Relaxed point defects in GaIn15N16 (P3m1)

Each is one defect in a periodic cell, named by the atoms that it adds and removes. Nearby atoms may have rearranged, and its site needn't be the most stable one. Unless it was free, the lattice is the bulk crystal's, which may come from another functional.

One N vacancy (Ga3In45N47, charge +1), loosely relaxed in r2SCAN+rVV10:
95
Lattice="0 0 11.3448 10.5445 6.0879 0 0 12.1757 0" pbc="T T T"
In 1.757 3.047 0.03
Ga 3.527 6.088 0.009
Ga 0.008 12.165 0.009
Ga 7.021 12.183 0.001
N 0.022 0.017 1.981
N 3.506 6.062 1.982
N 7.022 12.182 1.974
N 5.234 3.043 2.142
N 0.011 6.058 2.137
N 7.036 6.095 2.131
N 1.755 9.121 2.129
N 5.278 9.139 2.138
N 8.812 9.139 2.137
N 3.49 12.209 2.138
N 8.797 15.208 2.14
In 0.032 2.026 2.762
In 3.474 2.052 2.828
In 1.778 5.041 2.761
In 5.269 5.089 2.791
In 8.811 5.088 2.783
In 0.01 8.101 2.845
In 3.515 8.09 2.784
In 7.041 8.119 2.844
In 1.74 11.153 2.794
In 5.278 11.187 2.784
In 8.753 11.181 2.79
In 7.018 14.189 2.785
N 0.023 2.036 4.917
N 1.765 5.049 4.915
N 8.795 5.078 4.944
N 3.512 8.106 4.944
N 5.271 11.17 4.943
N 8.779 11.165 4.948
N 7.023 14.201 4.944
N 3.494 2.041 4.976
N 5.27 5.076 4.951
N 0.003 8.109 5.001
N 7.035 8.119 5.001
N 1.753 11.161 4.953
In 0.001 0.004 5.65
In 3.514 6.084 5.648
In 1.746 3.049 5.712
In 5.279 3.05 5.66
In 0.003 6.067 5.655
In 7.033 6.076 5.668
In 1.77 9.135 5.669
In 5.26 9.139 5.655
In 8.803 9.138 5.658
In 3.512 12.168 5.663
In 7.026 12.177 5.659
In 8.776 15.225 5.658
N 0 0.016 7.799
N 5.276 3.048 7.833
N 0.01 6.062 7.829
N 3.503 6.081 7.796
N 7.03 6.069 7.836
N 1.775 9.141 7.837
N 5.255 9.143 7.826
N 8.815 9.137 7.833
N 3.514 12.174 7.837
N 7.029 12.178 7.8
N 8.771 15.23 7.828
N 1.741 3.055 7.863
In 3.511 2.034 8.513
In 5.25 5.085 8.534
In 8.809 5.085 8.538
In 3.517 8.092 8.537
In 7.029 8.12 8.473
In 1.736 11.173 8.533
In 5.289 11.172 8.536
In 8.766 11.174 8.532
In 7.028 14.186 8.537
In 10.542 14.202 8.472
In 0.002 2.009 8.568
In 1.776 5.084 8.565
N 7.027 8.119 10.627
N 10.539 14.201 10.626
N 3.493 2.04 10.679
N 5.159 5.138 10.712
N 8.908 5.145 10.719
N 3.513 7.979 10.719
N 1.644 11.222 10.712
N 5.377 11.231 10.716
N 8.663 11.231 10.711
N 7.023 14.081 10.717
N 0.008 1.91 10.762
N 1.865 5.127 10.757
In 5.273 3.049 11.332
In 7.032 6.097 11.323
In 1.748 9.122 11.322
In 5.276 9.13 11.328
In 8.762 9.14 11.33
In 3.509 12.172 11.329
In 10.525 12.189 11.329
In 8.793 15.219 11.329

One Ga vacancy (Ga2In45N48, charge -3), relaxed in r2SCAN+rVV10:
95
Lattice="0 0 11.3448 10.5445 6.0879 0 0 12.1757 0" pbc="T T T"
Ga 3.514 6.086 0.014
Ga 7.028 12.177 0.014
N 3.516 6.087 1.996
N 7.03 12.177 1.996
N 5.271 3.043 2.137
N 0.001 6.09 2.135
N 7.006 6.097 2.147
N 1.763 9.107 2.149
N 5.274 9.132 2.135
N 8.769 9.149 2.149
N 8.783 15.196 2.147
N 0.004 0.002 2.227
N 1.777 3.06 2.151
N 3.539 12.185 2.151
In 8.818 5.092 2.736
In 10.543 8.084 2.748
In 1.728 11.178 2.746
In 3.514 2.029 2.834
In 1.773 5.09 2.787
In 5.251 5.079 2.786
In 0 8.118 2.83
In 3.521 8.094 2.785
In 7.03 8.117 2.83
In 5.294 11.167 2.787
In 8.771 11.178 2.785
In 7.024 14.184 2.785
N 5.253 5.071 4.949
N 8.762 5.06 4.945
N 3.525 8.102 4.949
N 5.289 11.159 4.95
N 8.778 11.178 4.949
N 7.017 14.191 4.949
N 3.526 2.037 4.994
N 1.763 5.09 4.95
N 7.015 8.125 4.99
N 10.542 8.146 4.955
N 1.78 11.147 4.953
N 10.543 14.191 4.99
In 10.543 6.087 5.592
In 1.749 3.053 5.656
In 5.285 3.052 5.683
In 3.514 6.088 5.68
In 7.026 6.078 5.651
In 1.768 9.133 5.653
In 5.257 9.14 5.683
In 8.792 9.141 5.653
In 3.518 12.165 5.655
In 7.029 12.176 5.68
In 10.543 12.16 5.682
In 8.776 15.223 5.651
N 1.77 3.057 7.804
N 5.304 3.062 7.847
N 0.001 6.051 7.846
N 3.515 6.087 7.816
N 7.012 6.092 7.799
N 10.543 6.086 7.757
N 1.765 9.114 7.801
N 8.775 9.147 7.801
N 5.241 9.15 7.846
N 3.533 12.179 7.803
N 7.03 12.177 7.816
N 8.782 15.202 7.799
In 3.52 2.031 8.495
In 8.801 5.081 8.548
In 0 8.111 8.49
In 7.025 8.12 8.49
In 10.543 8.096 8.546
In 1.74 11.17 8.546
In 1.779 5.063 8.572
In 5.27 5.097 8.571
In 3.495 8.103 8.572
In 5.274 11.185 8.572
In 8.765 11.152 8.571
In 7.049 14.191 8.571
N 3.534 2.041 10.644
N 8.545 4.935 10.597
N 7.006 8.129 10.641
N 10.541 8.399 10.594
N 2.001 11.018 10.594
N 10.542 14.181 10.641
N 5.109 5.133 10.731
N 1.891 5.18 10.732
N 3.541 7.943 10.732
N 5.432 11.225 10.731
N 8.649 11.272 10.731
N 7 14.035 10.731
In 1.77 3.061 11.333
In 5.289 3.053 11.322
In 0 6.067 11.321
In 7.004 6.092 11.328
In 1.766 9.107 11.33
In 5.253 9.143 11.321
In 8.769 9.152 11.329
In 3.537 12.179 11.332
In 8.777 15.197 11.328

One Ga vacancy (Ga2In45N48, charge -2, atomic moments summing to 0.7 μB), relaxed in r2SCAN+rVV10:
95
Lattice="0 0 11.3448 10.5445 6.0879 0 0 12.1757 0" pbc="T T T"
Ga 3.519 6.084 0.002
Ga 7.031 12.181 0.002
N 3.516 6.086 1.983
N 7.029 12.178 1.983
N 5.273 3.045 2.131
N 1.786 3.062 2.141
N 0.001 6.086 2.127
N 6.997 6.105 2.144
N 1.758 9.094 2.141
N 5.27 9.134 2.126
N 8.754 9.152 2.141
N 3.545 12.193 2.141
N 8.785 15.184 2.144
N 10.54 6.085 2.339
In 10.54 8.165 2.747
In 1.796 11.135 2.747
In 3.521 2.034 2.836
In 8.741 5.048 2.757
In 1.776 5.096 2.781
In 5.24 5.077 2.785
In 3.526 8.086 2.78
In 7.018 8.122 2.837
In 5.301 11.166 2.78
In 8.766 11.186 2.78
In 7.017 14.176 2.785
In 10.542 14.194 2.838
N 1.759 5.084 4.943
N 5.258 5.072 4.947
N 8.776 5.069 4.939
N 3.519 8.106 4.942
N 10.541 8.123 4.93
N 1.76 11.157 4.931
N 5.282 11.16 4.943
N 8.779 11.172 4.943
N 7.02 14.196 4.947
N 3.522 2.035 4.992
N 7.015 8.122 4.994
N 10.54 14.193 4.994
In 10.542 6.087 5.645
In 1.747 3.05 5.654
In 5.283 3.051 5.682
In 3.512 6.088 5.672
In 7.025 6.079 5.662
In 1.765 9.133 5.654
In 5.254 9.14 5.681
In 8.791 9.139 5.654
In 3.515 12.166 5.652
In 7.027 12.175 5.672
In 10.542 12.158 5.681
In 8.775 15.223 5.662
N 0.002 0.001 7.793
N 1.757 3.054 7.801
N 5.299 3.06 7.843
N 0.001 6.056 7.842
N 3.517 6.088 7.805
N 7.026 6.082 7.811
N 1.767 9.126 7.801
N 5.245 9.149 7.842
N 8.787 9.143 7.802
N 3.524 12.172 7.8
N 7.03 12.178 7.805
N 8.78 15.22 7.811
In 3.515 2.03 8.483
In 0 8.115 8.485
In 7.027 8.119 8.485
In -0.001 2.012 8.579
In 1.781 5.067 8.559
In 5.266 5.095 8.56
In 8.809 5.086 8.589
In 3.498 8.1 8.561
In 1.744 11.169 8.578
In 5.278 11.185 8.559
In 8.763 11.156 8.56
In 7.045 14.189 8.56
N 3.533 2.041 10.633
N 7.004 8.129 10.634
N 10.539 8.379 10.638
N 1.996 11.019 10.633
N 10.542 14.18 10.635
N 8.583 4.957 10.657
N 5.115 5.129 10.721
N 1.893 5.182 10.719
N 3.546 7.94 10.721
N 5.437 11.227 10.72
N 8.652 11.277 10.721
N 7.001 14.042 10.721
In 1.781 3.072 11.32
In 5.288 3.052 11.316
In 0.003 6.066 11.312
In 6.991 6.098 11.324
In 1.771 9.087 11.32
In 5.252 9.146 11.311
In 8.756 9.165 11.319
In 3.554 12.184 11.321
In 8.777 15.183 11.324

One In vacancy (Ga3In44N48, charge -3), loosely relaxed in r2SCAN+rVV10:
95
Lattice="0 0 11.3448 10.5445 6.0879 0 0 12.1757 0" pbc="T T T"
Ga 3.508 6.097 0.011
In 7.025 6.095 0.001
Ga 10.535 6.09 0.009
In 1.746 9.131 0
In 5.278 9.132 0.007
Ga 7.033 12.175 0.016
In 8.788 15.215 0.006
N 1.76 3.043 2.022
N 3.527 6.09 1.97
N 0.004 12.164 1.968
N 7.018 12.184 1.986
N 5.255 3.05 2.134
N 7.04 6.102 2.149
N 1.751 9.117 2.148
N 8.777 9.143 2.116
N 3.504 12.187 2.133
N 10.531 12.182 2.116
N 5.276 9.131 2.152
N 8.79 15.22 2.152
In 0.028 2.029 2.8
In 1.77 5.047 2.802
In 5.254 5.086 2.792
In 8.82 5.094 2.812
In 3.514 8.079 2.81
In 1.738 11.17 2.791
In 5.27 11.183 2.801
In 8.767 11.174 2.786
In 7.008 14.198 2.801
In 3.459 2.062 2.91
In 7.046 8.131 2.869
In 10.541 14.186 2.869
N 1.772 5.181 4.876
N 10.459 8.051 4.875
N 8.766 11.175 4.948
N 5.297 5.09 4.952
N 3.536 8.114 4.966
N 7.028 8.129 5.022
N 1.758 11.131 4.952
N 5.284 11.141 4.957
N 3.601 14.154 4.984
N 7.047 14.206 4.957
N 10.529 14.206 5.023
N 8.8 17.235 4.968
In 0.033 0.05 5.635
In 5.242 3.045 5.644
In 0.047 6.021 5.64
In 3.487 6.038 5.639
In 8.873 9.13 5.638
In 3.505 12.199 5.642
In 7.052 6.085 5.662
In 1.772 9.113 5.661
In 5.267 9.135 5.677
In 7.02 12.183 5.651
In 8.777 15.224 5.677
N 3.53 6.106 7.796
N 7.029 6.072 7.84
N 1.772 9.142 7.841
N 8.78 9.147 7.825
N 3.52 12.14 7.829
N 7.026 12.18 7.804
N 10.53 12.178 7.825
N 5.305 15.236 7.831
N 10.538 18.244 7.794
N 5.254 9.148 7.852
N 8.765 15.23 7.852
N 1.722 3.067 8.07
In 3.48 2.048 8.398
In 0.005 2.014 8.492
In 1.772 5.078 8.496
In 5.244 5.081 8.54
In 8.805 5.087 8.544
In 3.513 8.095 8.545
In 7.028 8.12 8.479
In 1.738 11.181 8.538
In 5.287 11.181 8.55
In 8.773 11.171 8.529
In 7.019 14.184 8.55
In 10.54 14.206 8.479
N 7.017 8.115 10.633
N 3.546 14.184 10.597
N 10.538 14.214 10.634
N 5.16 5.142 10.718
N 8.885 5.129 10.721
N 1.876 5.185 10.707
N 3.514 8.005 10.722
N 10.507 7.959 10.704
N 1.64 11.221 10.715
N 5.389 11.225 10.727
N 8.669 11.227 10.708
N 7.03 14.073 10.726
In 1.763 3.041 11.212
In 5.248 3.034 11.339
In 0.007 6.093 11.324
In 8.784 9.121 11.323
In 3.512 12.196 11.338

One In vacancy (Ga3In44N48, charge -2, atomic moments summing to 0.7 μB), loosely relaxed in r2SCAN+rVV10:
95
Lattice="0 0 11.3448 10.5445 6.0879 0 0 12.1757 0" pbc="T T T"
Ga 3.511 6.097 0.01
Ga 10.532 6.089 0.008
In 5.28 9.129 0.004
Ga 7.03 12.173 0.016
In 8.79 15.214 0.003
N 1.746 3.042 2.026
N 3.527 6.092 1.973
N 0 12.163 1.968
N 7.017 12.181 1.987
N 5.262 3.051 2.14
N 7.038 6.101 2.147
N 1.748 9.118 2.148
N 8.773 9.141 2.114
N 3.502 12.184 2.141
N 10.531 12.179 2.118
N 5.272 9.132 2.152
N 8.79 15.215 2.152
In 0.009 2.02 2.802
In 3.459 2.062 2.83
In 1.77 5.05 2.757
In 5.257 5.091 2.789
In 8.815 5.09 2.804
In 3.51 8.083 2.804
In 1.73 11.167 2.789
In 5.271 11.181 2.797
In 8.765 11.17 2.781
In 7.014 14.192 2.796
In 7.041 8.13 2.862
In 10.541 14.183 2.863
N 1.79 5.245 4.842
N 10.492 8.068 4.885
N 8.763 11.167 4.945
N 3.684 14.126 4.925
N 5.297 5.099 4.953
N 3.526 8.122 4.964
N 7.023 8.14 5.017
N 1.742 11.134 4.951
N 5.262 11.17 4.959
N 7.033 14.2 4.957
N 10.53 14.181 5.02
N 8.796 17.23 4.962
In 0.015 0.054 5.637
In 8.873 9.121 5.639
In 5.284 3.081 5.675
In 0.024 6.01 5.656
In 3.516 6.068 5.658
In 7.058 6.096 5.663
In 1.76 9.116 5.666
In 5.262 9.146 5.676
In 3.475 12.171 5.673
In 7.022 12.176 5.66
In 8.778 15.22 5.676
N 3.527 6.106 7.804
N 7.028 6.071 7.837
N 1.771 9.143 7.841
N 5.252 9.149 7.847
N 8.784 9.144 7.822
N 3.514 12.148 7.839
N 7.026 12.178 7.807
N 10.533 12.168 7.827
N 5.302 15.235 7.842
N 8.766 15.226 7.846
N 10.535 18.245 7.792
N 1.736 3.063 8.068
In 3.487 2.047 8.444
In 0.01 2.015 8.49
In 1.775 5.074 8.513
In 8.804 5.086 8.543
In 7.029 8.122 8.476
In 1.729 11.18 8.545
In 8.77 11.164 8.534
In 10.54 14.202 8.479
In 5.248 5.087 8.55
In 3.512 8.1 8.55
In 5.286 11.178 8.552
In 7.025 14.181 8.555
N 7.016 8.114 10.629
N 3.548 14.182 10.63
N 10.536 14.211 10.632
N 5.161 5.142 10.724
N 1.875 5.181 10.719
N 3.514 8.002 10.725
N 10.506 7.957 10.701
N 1.638 11.219 10.72
N 5.386 11.222 10.727
N 8.666 11.226 10.711
N 7.031 14.071 10.729
N 8.886 17.303 10.719
In 1.754 3.036 11.207
In 5.26 3.038 11.34
In 0.001 6.093 11.32
In 7.029 6.097 11.342
In 1.744 9.127 11.343
In 8.783 9.118 11.32
In 3.511 12.184 11.339

One interstitial N atom (Ga3In45N49, charge +1, atomic moments summing to 1.4 μB), loosely relaxed in r2SCAN+rVV10:
97
Lattice="0 0 11.3448 10.5445 6.0879 0 0 12.1757 0" pbc="T T T"
Ga 0.053 0.068 0.025
In 1.737 3.07 0.007
In 7.031 6.106 0.006
Ga 3.463 6.156 0.026
In 5.252 9.063 0.014
In 8.806 9.062 0.015
In 1.779 9.157 0.005
In 3.542 12.202 0.008
In 10.519 12.201 0.007
In 4.997 3.289 0.138
Ga 7.03 11.86 0.052
In 9.063 15.466 0.134
N 0.01 0.023 1.996
N 3.505 6.112 1.997
N 7.03 12.165 1.971
N 10.543 12.199 2.149
N 1.762 3.058 2.153
N 5.227 3.088 2.237
N 7.03 6.101 2.153
N 1.754 9.146 2.152
N 5.274 9.129 2.158
N 8.787 9.128 2.159
N 3.517 12.199 2.15
N 8.834 15.262 2.234
In 7.03 14.21 2.726
In 0.009 2.026 2.819
In 1.77 5.096 2.801
In 8.81 5.147 2.848
In 3.507 8.116 2.819
In 1.744 11.184 2.801
In 5.271 11.17 2.795
In 8.788 11.17 2.794
In 3.483 2.026 2.895
In 5.247 5.149 2.851
In 0.033 8.113 2.895
In 7.029 8.129 2.863
N 5.256 11.159 4.946
N 8.801 11.159 4.946
N 7.029 14.2 4.925
N 0.006 2.034 4.975
N 3.498 2.032 5.042
N 1.757 5.086 4.962
N 5.264 5.112 4.995
N 8.794 5.112 4.993
N 0.016 8.119 5.041
N 3.507 8.122 4.974
N 7.029 8.126 5.017
N 1.756 11.174 4.963
In 5.273 3.069 5.623
In 7.029 12.151 5.592
In 8.787 15.245 5.622
In 0.018 0.015 5.688
In 1.742 3.071 5.699
In -0.001 6.078 5.695
In 3.496 6.103 5.688
In 7.03 6.099 5.709
In 5.26 9.14 5.679
In 8.798 9.14 5.68
In 1.773 9.158 5.698
In 3.515 12.167 5.695
N 7.032 12.107 7.735
N 5.281 3.075 7.815
N 3.505 6.093 7.823
N 5.256 9.131 7.843
N 8.807 9.13 7.844
N 0.015 12.181 7.823
N 8.785 15.251 7.813
N 1.75 3.07 7.864
N 7.031 6.078 7.871
N 1.771 9.158 7.865
N 3.526 12.171 7.866
N 10.537 12.17 7.865
In 7.033 14.153 8.25
In 0.008 2.012 8.547
In 3.524 2.045 8.495
In 5.249 5.1 8.549
In 8.812 5.1 8.548
In 3.51 8.1 8.547
In 7.03 8.127 8.507
In 5.291 11.156 8.544
In 8.771 11.156 8.544
In 10.539 14.22 8.494
In 1.771 5.099 8.573
In 1.746 11.187 8.574
N 7.032 13.613 10.414
N 0.002 8.14 10.65
N 0.032 1.922 10.717
N 3.512 2.054 10.65
N 1.852 5.166 10.746
N 5.114 5.263 10.718
N 8.947 5.266 10.717
N 3.481 8.009 10.717
N 7.028 8.121 10.654
N 5.35 11.137 10.724
N 8.711 11.136 10.724
N 1.665 11.253 10.748
N 7.028 14.74 11.057

One interstitial N atom (Ga3In45N49, charge +3), loosely relaxed in r2SCAN+rVV10:
97
Lattice="0 0 11.3448 10.5445 6.0879 0 0 12.1757 0" pbc="T T T"
In 1.893 3.117 0.007
In 7.023 6.031 0.024
In 1.802 8.934 0.049
In 8.674 9.201 0.008
In 3.54 12.117 0.022
In 8.755 15.02 0.05
Ga 0.004 11.663 0.152
N 3.544 6.062 1.956
N 0.006 12.102 2.031
N 7.018 12.15 1.957
N 1.767 3.013 2.13
N 0.009 6.064 2.09
N 5.283 9.103 2.106
N 8.792 9.102 2.132
N 5.277 15.19 2.106
N 7.029 6.047 2.156
N 1.763 9.055 2.186
N 3.531 12.135 2.153
N 8.797 15.142 2.186
In 0.007 1.988 2.738
In 1.786 5.097 2.733
In 8.774 11.186 2.735
In 5.249 5.038 2.789
In 3.55 8.055 2.8
In 7.008 8.072 2.805
In 1.798 11.09 2.778
In 5.309 11.126 2.789
In 7.008 14.144 2.8
In 3.55 14.159 2.804
In 8.76 17.177 2.782
In 0.007 8.055 2.877
N 1.782 5.132 4.879
N 5.276 5.066 4.95
N 5.285 11.154 4.948
N 8.782 11.218 4.881
N 0.01 2.074 5.001
N 0.009 8.106 5.029
N 3.525 8.13 4.953
N 6.994 8.083 4.953
N 1.77 11.153 4.974
N 3.569 14.17 4.952
N 7.037 14.216 4.953
N 8.788 17.239 4.977
In 0.008 0.006 5.344
In 1.872 3.116 5.506
In 8.694 9.201 5.508
In 3.537 6.106 5.634
In 7.027 12.192 5.633
In 0.011 6.057 5.656
In 7.022 6.071 5.671
In 1.773 9.113 5.675
In 5.266 9.139 5.671
In 3.541 12.157 5.67
In 5.298 15.226 5.672
In 8.789 15.199 5.675
N 1.924 3.201 7.666
N 8.651 9.286 7.668
N 5.294 3.081 7.837
N 0.013 6.052 7.829
N 7.105 6.083 7.843
N 3.579 6.161 7.769
N 1.748 9.182 7.844
N 5.276 9.171 7.835
N 3.463 12.166 7.843
N 6.992 12.244 7.768
N 8.817 15.267 7.843
In 0.016 2.529 8.018
In 3.53 2.041 8.472
In 5.273 5.109 8.531
In 1.858 5.179 8.521
In 0.009 8.102 8.497
In 3.536 8.141 8.531
In 7.037 8.131 8.473
In 5.296 11.197 8.532
In 8.711 11.264 8.52
In 7.03 14.225 8.531
In 1.82 11.122 8.688
In 8.747 17.208 8.687
N 0.003 0.481 8.834
N 0.001 0.951 10.095
N 0.013 2.265 10.276
N 7.07 8.049 10.622
N 0.006 8.063 10.635
N 3.492 14.134 10.622
N 1.908 5.146 10.688
N 5.181 5.088 10.698
N 3.565 7.924 10.689
N 5.385 11.178 10.697
N 8.66 11.229 10.686
N 6.992 14.007 10.69
N 1.722 11.015 10.828
N 8.834 17.099 10.83
In 0.012 6.045 11.3
Ga 3.574 6.059 11.338
In 5.288 9.087 11.309
Ga 6.994 12.144 11.34
In 5.272 15.176 11.309

One interstitial N atom (Ga3In45N49, charge -3), loosely relaxed in r2SCAN+rVV10:
97
Lattice="0 0 11.3448 10.5445 6.0879 0 0 12.1757 0" pbc="T T T"
Ga 0.167 0.097 0.046
Ga 3.351 6.188 0.046
Ga 7.035 11.985 0.046
N 0.09 0.052 2.029
N 3.429 6.142 2.029
N 7.034 12.075 2.029
N 1.784 3.075 2.146
N 5.288 3.053 2.058
N 7.033 6.076 2.055
N 5.261 9.099 2.147
N 8.805 9.097 2.146
N 1.736 9.165 2.147
N 3.555 12.183 2.147
N 10.51 12.182 2.147
N 8.778 15.229 2.055
In 5.227 5.103 2.662
In 8.834 5.101 2.664
In 7.033 14.152 2.662
In 0.039 2.032 2.823
In 3.553 2.052 2.792
In 1.74 5.105 2.822
In 3.481 8.122 2.823
In 7.032 8.078 2.792
In 5.291 11.131 2.822
In 8.774 11.129 2.823
In 1.779 11.194 2.823
In 10.511 14.227 2.792
N 5.26 5.084 4.847
N 8.802 5.083 4.849
N 7.032 14.189 4.847
N 0.006 2.026 4.984
N 3.505 2.024 4.953
N 1.76 5.08 4.984
N 0.014 8.112 4.954
N 3.513 8.115 4.985
N 7.032 8.133 4.954
N 1.758 11.169 4.985
N 5.279 11.162 4.984
N 8.784 11.161 4.985
In 5.295 3.057 5.596
In 7.031 6.068 5.6
In 8.77 15.232 5.599
In 1.763 3.048 5.687
In 3.548 6.07 5.681
In 10.513 6.07 5.681
In 1.757 9.137 5.688
In 5.274 9.13 5.688
In 8.791 9.129 5.687
In 3.521 12.179 5.687
In 7.031 12.214 5.682
In 10.543 12.179 5.687
N 5.242 3.027 7.719
N 7.033 6.128 7.722
N 8.824 15.202 7.721
N 1.734 3.053 7.849
N 0.012 6.061 7.848
N 3.569 6.06 7.82
N 10.497 6.061 7.82
N 1.788 9.14 7.848
N 5.255 9.155 7.848
N 8.81 9.154 7.848
N 3.511 12.151 7.848
N 7.033 12.238 7.821
In 3.529 2.037 8.477
In 7.032 8.108 8.477
In 10.537 14.211 8.476
In 1.804 5.094 8.561
In 3.523 8.072 8.559
In 10.543 8.072 8.559
In 1.717 11.182 8.559
In 5.314 11.191 8.561
In 8.752 11.19 8.559
In 5.36 5.024 8.656
In 8.704 5.026 8.652
In 7.031 14.307 8.656
N 7.032 4.06 9.877
N 3.577 2.067 10.631
N 7.029 8.047 10.631
N 10.482 14.241 10.63
N 0.112 1.97 10.728
N 1.756 5.202 10.73
N 3.401 8.062 10.728
N 5.382 11.099 10.731
N 8.681 11.092 10.728
N 1.762 11.29 10.728
N 4.89 5.292 10.825
N 9.171 5.297 10.816
N 7.027 13.767 10.826
In 5.405 3.121 11.206
In 7.032 5.936 11.203
In 8.657 15.298 11.202
In 1.843 3.121 11.33
In 5.25 9.024 11.331
In 8.811 9.021 11.331
In 1.672 9.209 11.331
In 3.623 12.213 11.331
In 10.439 12.212 11.331

One interstitial N atom (Ga3In45N49, charge +2, atomic moments summing to 0.7 μB), loosely relaxed in r2SCAN+rVV10:
97
Lattice="0 0 11.3448 10.5445 6.0879 0 0 12.1757 0" pbc="T T T"
Ga 0.059 0.079 0.022
In 1.702 3.069 0.003
In 7.029 6.114 0.021
Ga 3.457 6.166 0.024
In 5.254 9.064 0.014
In 8.795 9.062 0.014
In 1.804 9.152 0.001
In 3.533 12.2 0.018
In 10.524 12.2 0.019
Ga 7.029 11.771 0.091
In 4.866 3.349 0.165
In 9.186 15.529 0.163
N 0.008 0.016 1.989
N 3.511 6.105 1.99
N 7.032 12.144 1.978
N 1.764 3.054 2.147
N 1.755 9.141 2.146
N 5.229 3.079 2.213
N 0 6.105 2.156
N 7.032 6.101 2.16
N 5.275 9.127 2.153
N 8.789 9.126 2.154
N 3.521 12.19 2.155
N 8.833 15.256 2.211
In 7.03 14.194 2.727
In 0.006 2.021 2.817
In 1.776 5.092 2.802
In 3.511 8.111 2.818
In 1.74 11.179 2.8
In 5.269 11.159 2.811
In 8.795 11.159 2.81
In 3.476 2.014 2.898
In 5.252 5.149 2.854
In 8.809 5.149 2.854
In 0.04 8.104 2.898
In 7.03 8.132 2.867
N 7.029 14.202 4.925
N 0.002 2.031 4.97
N 3.496 2.031 5.037
N 1.761 5.086 4.96
N 5.263 5.108 4.989
N 8.797 5.108 4.99
N 0.019 8.117 5.036
N 3.511 8.119 4.97
N 7.028 8.124 5.019
N 1.754 11.174 4.959
N 5.26 11.158 4.957
N 8.799 11.157 4.956
In 5.264 3.071 5.612
In 7.031 12.147 5.599
In 8.797 15.245 5.613
In 0.021 0.016 5.688
In 1.736 3.07 5.69
In 0.004 6.075 5.691
In 3.497 6.103 5.688
In 7.031 6.096 5.701
In 5.26 9.135 5.681
In 8.798 9.134 5.682
In 1.78 9.158 5.689
In 3.512 12.165 5.69
N 0.016 0.015 7.823
N 5.271 3.086 7.814
N 3.506 6.102 7.824
N 5.262 9.141 7.844
N 8.804 9.142 7.846
N 7.034 12.139 7.755
N 8.796 15.26 7.813
N 1.747 3.076 7.856
N 7.033 6.081 7.862
N 1.775 9.165 7.856
N 3.527 12.173 7.86
N 10.541 12.173 7.86
In 7.032 14.19 8.18
In 0.005 2.023 8.536
In 3.513 2.044 8.481
In 5.249 5.113 8.536
In 8.814 5.113 8.534
In 0.006 8.131 8.48
In 3.513 8.111 8.535
In 7.03 8.129 8.499
In 5.29 11.163 8.533
In 8.775 11.165 8.535
In 1.772 5.102 8.567
In 1.746 11.191 8.566
N 7.023 13.653 10.469
N 3.488 2.049 10.641
N 0.015 8.136 10.641
N 7.023 8.118 10.647
N 0.011 1.922 10.708
N 1.852 5.166 10.743
N 5.122 5.26 10.71
N 8.936 5.264 10.709
N 3.495 8.008 10.708
N 1.661 11.25 10.742
N 5.354 11.156 10.719
N 8.704 11.153 10.72
N 7.027 14.598 11.231

One interstitial N atom (Ga3In45N49, charge -2, atomic moments summing to 0.8 μB), loosely relaxed in r2SCAN+rVV10:
97
Lattice="0 0 11.3448 10.5445 6.0879 0 0 12.1757 0" pbc="T T T"
Ga 0.13 0.108 0.035
Ga 3.39 6.193 0.036
Ga 7.025 12.02 0.023
N 0.066 0.05 2.015
N 3.452 6.138 2.015
N 7.03 12.112 1.998
N 1.779 3.075 2.142
N 5.281 3.061 2.078
N 7.031 6.082 2.085
N 5.269 9.112 2.148
N 8.795 9.111 2.148
N 1.742 9.163 2.142
N 3.544 12.187 2.141
N 10.518 12.187 2.138
N 8.783 15.236 2.074
In 5.232 5.107 2.706
In 8.828 5.105 2.704
In 7.031 14.171 2.688
In 0.03 2.036 2.815
In 3.542 2.051 2.801
In 1.75 5.109 2.809
In 3.489 8.124 2.815
In 7.031 8.088 2.814
In 5.29 11.147 2.806
In 8.77 11.149 2.804
In 1.765 11.197 2.81
In 10.521 14.226 2.798
N 5.264 5.081 4.881
N 8.799 5.08 4.88
N 7.032 14.189 4.865
N 0.005 2.025 4.976
N 1.763 5.077 4.971
N 0.015 8.109 4.957
N 3.514 8.113 4.976
N 7.032 8.114 4.978
N 1.754 11.167 4.972
N 5.279 11.158 4.969
N 8.782 11.159 4.967
N 3.506 14.198 4.96
In 7.032 6.058 5.641
In 5.29 15.225 5.608
In 8.776 15.224 5.605
In 1.76 3.048 5.68
In 0 6.084 5.674
In 3.539 6.075 5.678
In 10.522 6.075 5.678
In 1.76 9.136 5.679
In 5.273 9.128 5.681
In 8.792 9.129 5.681
In 3.519 12.172 5.676
In 7.031 12.2 5.667
N 5.25 15.191 7.737
N 8.821 15.189 7.734
N 1.736 3.047 7.844
N 0.012 6.054 7.839
N 3.562 6.06 7.817
N 7.035 6.087 7.784
N 1.79 9.135 7.843
N 5.263 9.14 7.845
N 8.805 9.141 7.845
N 3.512 12.143 7.84
N 7.033 12.207 7.806
N 10.507 18.236 7.817
In 0.003 8.111 8.472
In 7.033 8.097 8.488
In 5.306 11.175 8.547
In 8.759 11.177 8.547
In 3.521 14.2 8.474
In 5.326 5.009 8.635
In 1.8 5.087 8.553
In 3.525 8.072 8.553
In 10.543 8.073 8.552
In 1.722 11.174 8.552
In 7.035 14.253 8.595
In 8.744 17.185 8.633
N 7.045 16.142 9.929
N 3.561 2.068 10.628
N 7.029 8.067 10.641
N 10.497 14.243 10.627
N 0.088 1.979 10.724
N 1.792 5.203 10.725
N 3.426 8.065 10.724
N 5.38 11.134 10.721
N 8.677 11.137 10.719
N 1.725 11.292 10.724
N 4.948 5.286 10.802
N 9.116 5.297 10.799
N 7.023 13.834 10.792
In 5.359 3.116 11.245
In 8.703 15.294 11.24
In 1.826 3.118 11.33
In 7.033 5.977 11.255
In 5.257 9.056 11.335
In 8.802 9.057 11.335
In 1.691 9.206 11.33
In 3.593 12.214 11.329
In 10.468 12.213 11.326
